Relaxed surfaces of In2AlP3 (I-4m2)

Miller indices refer to the conventional cell with roughly a = 4.1 Å, c = 17.4 Å. A slab's termination, or an adsorbate's site, needn't be the most stable one. Unless it was free, the lattice is the bulk crystal's, which may come from another functional.

A (116) slab (6 Al, 12 In and 18 P atoms), relaxed in r2SCAN:
36
Lattice="5.7515 0 0 0 12.2196 0 0 0 24.7576" pbc="T T F"
P 4.391 0.077 6.983
P 4.225 7.998 7.012
P 4.481 4.222 7.258
In 3.167 10.194 7.617
In 3.184 2.138 7.746
Al 3.196 6.075 7.816
In 5.654 8.108 9.134
In 5.629 0.105 9.238
Al 5.675 4.088 9.295
P 1.349 6.01 9.258
P 1.308 10.225 9.305
P 1.357 2.173 9.486
P 4.236 3.981 11.245
P 4.247 8.188 11.296
P 4.235 0.147 11.413
Al 2.79 2.062 11.425
In 2.802 6.096 11.38
In 2.775 10.269 11.411
Al 5.665 0.044 13.333
P 1.36 1.959 13.344
In 5.651 4.056 13.346
In 5.677 8.229 13.377
P 1.371 6.137 13.461
P 1.36 10.344 13.513
P 4.233 12.152 15.271
In 2.753 2.001 15.52
P 4.183 4.1 15.452
P 4.225 8.315 15.5
Al 2.799 10.237 15.462
In 2.778 6.217 15.624
Al 0.321 8.25 16.941
In 0.308 12.186 17.011
In 0.292 4.131 17.141
P 1.605 10.103 17.5
P 1.35 6.327 17.746
P 1.516 2.028 17.775

A (100) slab (6 Al, 12 In and 18 P atoms), relaxed in r2SCAN:
36
Lattice="4.067 0 0 0 17.3077 0 0 0 24.5074" pbc="T T F"
P 2.033 4.219 6.873
P 2.033 16.077 6.958
P 2.033 9.836 7.065
In 0 5.505 7.557
In 0 11.146 7.628
Al 0 17.055 7.654
In 2.033 2.919 9.079
Al 2.033 8.71 9.144
In 2.033 14.632 9.076
P 0 7.422 9.197
P 0 13.11 9.19
P 0 1.4 9.308
P 2.033 4.391 11.195
P 2.033 10.006 11.18
P 2.033 16.109 11.209
Al 0 0.09 11.309
In 0 5.916 11.284
In 0 11.561 11.263
In 2.033 2.907 13.245
Al 2.033 8.744 13.199
In 2.033 14.569 13.223
P 0 1.352 13.327
P 0 7.455 13.298
P 0 13.045 13.312
P 2.033 10.054 15.2
P 2.033 4.456 15.317
P 2.033 16.076 15.31
Al 0 0.056 15.363
In 0 5.978 15.431
In 0 11.572 15.429
In 2.033 2.492 16.88
Al 2.033 8.402 16.853
In 2.033 14.159 16.951
P 0 1.182 17.443
P 0 7.423 17.55
P 0 12.873 17.634

A (101) slab (4 Al, 8 In and 12 P atoms), relaxed in r2SCAN with the first 10 atoms held:
24
Lattice="4.067 0 0 -2.0335 8.8895 0 0 0 29.1316" pbc="T T F"
Al 2.033 7.959 11.421
P 2.033 3.282 12.411
In 0 4.759 12.758
P 2.033 8.736 13.693
In 2.033 1.34 14.043
P 0 5.787 15.088
Al 2.033 7.029 15.38
P 2.033 2.352 16.37
In 0 3.828 16.717
P 2.033 7.806 17.652
P 0 7.657 7.061
Al 2.033 8.444 7.916
P 2.033 4.153 8.168
In 0 5.621 8.663
P 0 0.857 9.871
In 2.033 2.418 9.957
P 0 6.698 11.11
In 2.033 0.423 17.971
P 0 4.888 19.054
Al 2.033 6.131 19.359
P 2.033 1.437 20.437
In 0 2.916 20.604
In 0 8.034 21.449
P 2.033 6.642 21.685

A (112) slab (10 Al, 20 In and 30 P atoms), relaxed in r2SCAN with the first 24 atoms held:
60
Lattice="9.1191 0 0 0 11.5031 0 0 0 28.0611" pbc="T T F"
Al 6.398 2.876 11.742
P 1.839 4.314 11.742
Al 6.398 8.627 11.742
P 1.839 10.065 11.742
In 9.065 0 12.628
In 9.065 5.752 12.628
P 4.734 1.438 12.704
P 4.734 7.189 12.704
P 7.156 4.314 13.509
P 7.156 10.065 13.509
In 2.825 2.876 13.585
In 2.825 8.627 13.585
Al 5.492 0 14.471
P 0.932 1.438 14.471
Al 5.492 5.752 14.471
P 0.932 7.189 14.471
In 8.158 2.876 15.357
P 3.827 4.314 15.433
In 8.158 8.627 15.357
P 3.827 10.065 15.433
P 6.249 1.438 16.238
P 6.249 7.189 16.238
In 1.918 0 16.314
In 1.918 5.752 16.314
P 7.21 2.073 7.368
In 2.07 10.949 7.662
P 8.493 3.862 7.886
P 8.879 10.098 7.935
In 5.03 2.549 8.431
In 4.032 9.053 8.408
P 2.649 7.012 8.744
P 2.788 1.547 8.908
Al 7.535 0.2 8.999
Al 7.434 5.242 9.452
In 0.855 8.607 9.744
In 0.834 2.975 9.826
P 5.756 10.147 9.926
P 5.435 4.341 10.138
P 8.061 7.159 10.708
In 3.557 5.948 10.817
In 3.741 0.03 10.852
P 8.136 1.5 10.874
P 9.109 4.309 17.149
Al 4.573 2.902 17.174
Al 4.708 8.752 17.19
P 0.013 10.058 17.255
P 2.978 7.356 18.048
P 2.789 1.579 18.124
In 7.274 0.001 18.235
In 7.324 5.796 18.193
In 0.72 8.198 18.787
P 5.304 4.339 19.014
P 5.456 9.863 19.113
In 0.769 2.973 19.174
Al 4.33 0.329 19.35
Al 3.278 5.502 19.384
P 8.345 1.286 20.219
In 6.027 2.19 20.298
P 8.849 6.501 20.299
P 1.385 5.029 20.644
